Relaxed structures from a DFT study of CH2CCH2 adsorbed on Ir(211)

They can include metastable forms and reference structures, such as a clean host or a free molecule. Learned potentials proposed many of the starting structures, and made any amorphous part.

A slab (C3H4Ir72), relaxed in rev-vdW-DF2 with the first 36 atoms held:
79
Lattice="10.5678 0 0 -2.1136 10.3543 0 0 0 25" pbc="T T F"
Ir 9.511 0.863 6
Ir 7.397 2.589 6
Ir 5.284 4.314 6
Ir 3.17 6.04 6
Ir 1.057 7.766 6
Ir -1.057 9.492 6
Ir 3.523 0 6.788
Ir 1.409 1.726 6.788
Ir -0.705 3.451 6.788
Ir 7.75 5.177 6.788
Ir 5.636 6.903 6.788
Ir 3.523 8.629 6.788
Ir 5.988 0.863 7.575
Ir 3.875 2.589 7.575
Ir 1.761 4.314 7.575
Ir -0.352 6.04 7.575
Ir 8.102 7.766 7.575
Ir 5.988 9.492 7.575
Ir 0 0 8.363
Ir 8.454 1.726 8.363
Ir 6.341 3.451 8.363
Ir 4.227 5.177 8.363
Ir 2.114 6.903 8.363
Ir 0 8.629 8.363
Ir 2.466 0.863 9.151
Ir 0.352 2.589 9.151
Ir 8.806 4.314 9.151
Ir 6.693 6.04 9.151
Ir 4.579 7.766 9.151
Ir 2.466 9.492 9.151
Ir 7.045 0 9.938
Ir 4.932 1.726 9.938
Ir 2.818 3.451 9.938
Ir 0.705 5.177 9.938
Ir -1.409 6.903 9.938
Ir 7.045 8.629 9.938
Ir 9.497 0.847 10.722
Ir 7.381 2.571 10.719
Ir 5.268 4.297 10.722
Ir 3.158 6.025 10.721
Ir 1.043 7.747 10.722
Ir -1.07 9.476 10.716
Ir 1.387 1.7 11.461
Ir 9.839 3.426 11.46
Ir 7.726 5.16 11.453
Ir 5.61 6.886 11.474
Ir 3.509 8.604 11.472
Ir 1.394 10.329 11.452
Ir 8.1 7.774 12.245
Ir 6.006 0.86 12.276
Ir 3.889 2.588 12.26
Ir 1.764 4.323 12.255
Ir -0.354 6.053 12.26
Ir 5.991 9.489 12.269
Ir 8.456 1.725 13.143
Ir 6.349 3.46 13.147
Ir 4.226 5.174 13.14
Ir 2.109 6.904 13.149
Ir -0.003 8.636 13.146
Ir 8.447 10.348 13.14
Ir 2.451 0.854 13.779
Ir 0.343 2.584 13.781
Ir 8.802 4.31 13.783
Ir 6.7 6.018 13.767
Ir 2.432 9.492 13.768
Ir 4.54 7.724 13.856
Ir 4.857 1.67 14.504
Ir 2.76 3.381 14.5
Ir 0.646 5.11 14.502
Ir 9.097 6.848 14.503
Ir 6.977 0.001 14.568
Ir 7.031 8.567 14.581
C 4.627 7.776 15.999
C 5.621 8.87 16.02
H 5.004 6.802 16.337
H 3.651 8.016 16.449
C 5.441 10.13 16.665
H 8.411 0.434 16.831
H 4.622 10.237 17.387

A slab (C3H4Ir72), relaxed in rev-vdW-DF2 with the first 36 atoms held:
79
Lattice="10.5678 0 0 -2.1136 10.3543 0 0 0 25" pbc="T T F"
Ir 9.511 0.863 6
Ir 7.397 2.589 6
Ir 5.284 4.314 6
Ir 3.17 6.04 6
Ir 1.057 7.766 6
Ir -1.057 9.492 6
Ir 3.523 0 6.788
Ir 1.409 1.726 6.788
Ir -0.705 3.451 6.788
Ir 7.75 5.177 6.788
Ir 5.636 6.903 6.788
Ir 3.523 8.629 6.788
Ir 5.988 0.863 7.575
Ir 3.875 2.589 7.575
Ir 1.761 4.314 7.575
Ir -0.352 6.04 7.575
Ir 8.102 7.766 7.575
Ir 5.988 9.492 7.575
Ir 0 0 8.363
Ir 8.454 1.726 8.363
Ir 6.341 3.451 8.363
Ir 4.227 5.177 8.363
Ir 2.114 6.903 8.363
Ir 0 8.629 8.363
Ir 2.466 0.863 9.151
Ir 0.352 2.589 9.151
Ir 8.806 4.314 9.151
Ir 6.693 6.04 9.151
Ir 4.579 7.766 9.151
Ir 2.466 9.492 9.151
Ir 7.045 0 9.938
Ir 4.932 1.726 9.938
Ir 2.818 3.451 9.938
Ir 0.705 5.177 9.938
Ir -1.409 6.903 9.938
Ir 7.045 8.629 9.938
Ir 9.498 0.843 10.719
Ir 7.379 2.568 10.712
Ir 5.268 4.295 10.716
Ir 3.156 6.021 10.718
Ir 1.039 7.745 10.719
Ir -1.069 9.469 10.719
Ir 1.394 1.7 11.459
Ir 9.842 3.425 11.456
Ir 7.728 5.157 11.453
Ir 5.621 6.883 11.46
Ir 3.506 8.604 11.457
Ir 1.393 10.328 11.455
Ir 6.003 0.853 12.269
Ir 3.887 2.589 12.259
Ir 1.768 4.324 12.254
Ir -0.356 6.057 12.265
Ir 8.09 7.791 12.289
Ir 5.992 9.5 12.275
Ir 0.007 0.01 13.125
Ir 8.455 1.724 13.108
Ir 6.343 3.446 13.137
Ir 0 8.634 13.143
Ir 4.229 5.175 13.153
Ir 2.117 6.906 13.153
Ir 2.463 0.852 13.78
Ir 0.348 2.588 13.776
Ir 8.803 4.296 13.776
Ir 6.686 5.99 13.763
Ir 4.554 7.737 13.761
Ir 2.453 9.475 13.778
Ir 4.87 1.657 14.5
Ir 2.763 3.378 14.499
Ir 0.646 5.111 14.502
Ir 9.103 6.811 14.503
Ir 6.979 0.016 14.602
Ir 7.041 8.532 14.595
H 8.855 1.386 15.993
C 6.114 9.642 16.1
C 8.103 0.672 16.344
H 5.519 7.604 16.648
C 6.315 8.353 16.642
H 7.531 0.989 17.224
H 7.055 8.248 17.443

A slab (C3H4Ir72), relaxed in rev-vdW-DF2 with the first 36 atoms held:
79
Lattice="10.5678 0 0 -2.1136 10.3543 0 0 0 25" pbc="T T F"
Ir 9.511 0.863 6
Ir 7.397 2.589 6
Ir 5.284 4.314 6
Ir 3.17 6.04 6
Ir 1.057 7.766 6
Ir -1.057 9.492 6
Ir 3.523 0 6.788
Ir 1.409 1.726 6.788
Ir -0.705 3.451 6.788
Ir 7.75 5.177 6.788
Ir 5.636 6.903 6.788
Ir 3.523 8.629 6.788
Ir 5.988 0.863 7.575
Ir 3.875 2.589 7.575
Ir 1.761 4.314 7.575
Ir -0.352 6.04 7.575
Ir 8.102 7.766 7.575
Ir 5.988 9.492 7.575
Ir 0 0 8.363
Ir 8.454 1.726 8.363
Ir 6.341 3.451 8.363
Ir 4.227 5.177 8.363
Ir 2.114 6.903 8.363
Ir 0 8.629 8.363
Ir 2.466 0.863 9.151
Ir 0.352 2.589 9.151
Ir 8.806 4.314 9.151
Ir 6.693 6.04 9.151
Ir 4.579 7.766 9.151
Ir 2.466 9.492 9.151
Ir 7.045 0 9.938
Ir 4.932 1.726 9.938
Ir 2.818 3.451 9.938
Ir 0.705 5.177 9.938
Ir -1.409 6.903 9.938
Ir 7.045 8.629 9.938
Ir 9.495 0.846 10.716
Ir 7.382 2.573 10.723
Ir 5.273 4.301 10.72
Ir 3.158 6.022 10.723
Ir 1.043 7.747 10.716
Ir -1.076 9.468 10.73
Ir 9.843 3.433 11.449
Ir 3.509 8.605 11.449
Ir 1.391 1.699 11.453
Ir 7.724 5.166 11.479
Ir 5.63 6.875 11.479
Ir 1.386 10.331 11.454
Ir 5.996 0.867 12.257
Ir 3.882 2.598 12.255
Ir 1.764 4.323 12.257
Ir -0.357 6.054 12.266
Ir 8.104 7.769 12.287
Ir 6.003 9.49 12.265
Ir 8.46 1.719 13.143
Ir 6.34 3.458 13.148
Ir 4.234 5.178 13.148
Ir 2.106 6.908 13.143
Ir -0.005 8.625 13.14
Ir 8.452 10.349 13.14
Ir 2.457 0.852 13.775
Ir 0.344 2.567 13.775
Ir 8.824 4.263 13.752
Ir 4.526 7.773 13.752
Ir 2.446 9.479 13.775
Ir 6.661 6.002 13.916
Ir 4.869 1.65 14.501
Ir 2.757 3.374 14.501
Ir 0.685 5.087 14.496
Ir 4.848 10.317 14.496
Ir 9.17 6.806 14.551
Ir 6.949 8.621 14.55
C 7.125 6.562 15.85
C 8.382 6.102 16.405
C 6.429 7.708 16.405
H 8.521 5.018 16.48
H 5.34 7.627 16.491
H 8.755 6.644 17.287
H 6.894 8.178 17.285

A slab (C3H4Ir72), relaxed in rev-vdW-DF2 with the first 36 atoms held:
79
Lattice="10.5678 0 0 -2.1136 10.3543 0 0 0 25" pbc="T T F"
Ir 9.511 0.863 6
Ir 7.397 2.589 6
Ir 5.284 4.314 6
Ir 3.17 6.04 6
Ir 1.057 7.766 6
Ir -1.057 9.492 6
Ir 3.523 0 6.788
Ir 1.409 1.726 6.788
Ir -0.705 3.451 6.788
Ir 7.75 5.177 6.788
Ir 5.636 6.903 6.788
Ir 3.523 8.629 6.788
Ir 5.988 0.863 7.575
Ir 3.875 2.589 7.575
Ir 1.761 4.314 7.575
Ir -0.352 6.04 7.575
Ir 8.102 7.766 7.575
Ir 5.988 9.492 7.575
Ir 0 0 8.363
Ir 8.454 1.726 8.363
Ir 6.341 3.451 8.363
Ir 4.227 5.177 8.363
Ir 2.114 6.903 8.363
Ir 0 8.629 8.363
Ir 2.466 0.863 9.151
Ir 0.352 2.589 9.151
Ir 8.806 4.314 9.151
Ir 6.693 6.04 9.151
Ir 4.579 7.766 9.151
Ir 2.466 9.492 9.151
Ir 7.045 0 9.938
Ir 4.932 1.726 9.938
Ir 2.818 3.451 9.938
Ir 0.705 5.177 9.938
Ir -1.409 6.903 9.938
Ir 7.045 8.629 9.938
Ir 9.496 0.843 10.72
Ir 7.383 2.57 10.722
Ir 5.269 4.295 10.718
Ir 3.158 6.019 10.719
Ir 1.041 7.746 10.716
Ir -1.076 9.474 10.717
Ir 1.387 1.702 11.457
Ir 9.845 3.425 11.456
Ir 7.728 5.154 11.455
Ir 5.619 6.875 11.457
Ir 3.503 8.601 11.456
Ir 1.385 10.327 11.457
Ir 5.995 0.869 12.254
Ir 3.877 2.594 12.257
Ir 1.765 4.325 12.263
Ir -0.343 6.051 12.258
Ir 8.114 7.774 12.264
Ir 5.994 9.495 12.256
Ir 8.457 1.727 13.149
Ir 6.34 3.453 13.148
Ir 4.227 5.175 13.147
Ir 2.116 6.904 13.123
Ir -0.004 8.627 13.134
Ir 8.454 10.349 13.146
Ir 2.453 0.844 13.778
Ir 0.349 2.57 13.782
Ir 8.788 4.293 13.774
Ir 6.681 6.031 13.785
Ir 4.564 7.751 13.775
Ir 2.458 9.479 13.774
Ir 4.873 1.648 14.5
Ir 2.777 3.365 14.5
Ir 0.636 5.116 14.538
Ir 9.105 6.812 14.544
Ir 6.97 8.568 14.501
Ir 4.871 10.278 14.502
C 0.833 6.243 16.206
C -0.422 7.007 16.368
H -0.279 8.076 16.596
H 2.871 5.793 16.679
C 1.955 6.324 16.946
H -1.123 6.538 17.081
H 1.976 6.935 17.856
